Relaxed crystal structures

NiSi (P6/mmm), relaxed in r2SCAN:
{"group": "P6/mmm", "cell": {"a": 4.8, "c": 3.796}, "sites": [["Ni", "3f", 0.5, 0, 0], ["Si", "1a", 0, 0, 0], ["Si", "2d", "1/3", "2/3", 0.5]]}

NiSi (C2/m), relaxed in r2SCAN:
{"group": "C2/m", "cell": {"a": 11.119, "b": 3.687, "c": 4.746, "beta": 102.87}, "sites": [["Ni", "2a", 0, 0, 0], ["Ni", "2c", 0, 0, 0.5], ["Ni", "4i", 0.2109, 0, 0.329], ["Si", "4i", 0.1893, 0, 0.8332], ["Si", "4i", 0.5737, 0, 0.301]]}
